Relaxed crystal structures

In2Te3 (P-3m1), relaxed in r2SCAN+rVV10:
{"group": "P-3m1", "cell": {"a": 4.254, "c": 10.039}, "sites": [["In", "2d", "1/3", "2/3", 0.1958], ["Te", "1a", 0, 0, 0], ["Te", "2d", "1/3", "2/3", 0.6558]]}

Ga2Se3 (P-3m1), relaxed in r2SCAN+rVV10:
{"group": "P-3m1", "cell": {"a": 3.704, "c": 9.338}, "sites": [["Ga", "2d", "1/3", "2/3", 0.1904], ["Se", "1a", 0, 0, 0], ["Se", "2d", "1/3", "2/3", 0.6774]]}

Ga2S3 (P-3m1), relaxed in r2SCAN+rVV10:
{"group": "P-3m1", "cell": {"a": 3.526, "c": 8.892}, "sites": [["Ga", "2d", "1/3", "2/3", 0.1908], ["S", "1a", 0, 0, 0], ["S", "2d", "1/3", "2/3", 0.6818]]}

Al2Se3 (P-3m1), relaxed in r2SCAN+rVV10:
{"group": "P-3m1", "cell": {"a": 3.665, "c": 9.366}, "sites": [["Al", "2d", "1/3", "2/3", 0.189], ["Se", "1a", 0, 0, 0], ["Se", "2d", "1/3", "2/3", 0.6817]]}

Al2S3 (P-3m1), relaxed in r2SCAN+rVV10:
{"group": "P-3m1", "cell": {"a": 3.478, "c": 8.868}, "sites": [["Al", "2d", "1/3", "2/3", 0.1896], ["S", "1a", 0, 0, 0], ["S", "2d", "1/3", "2/3", 0.6855]]}
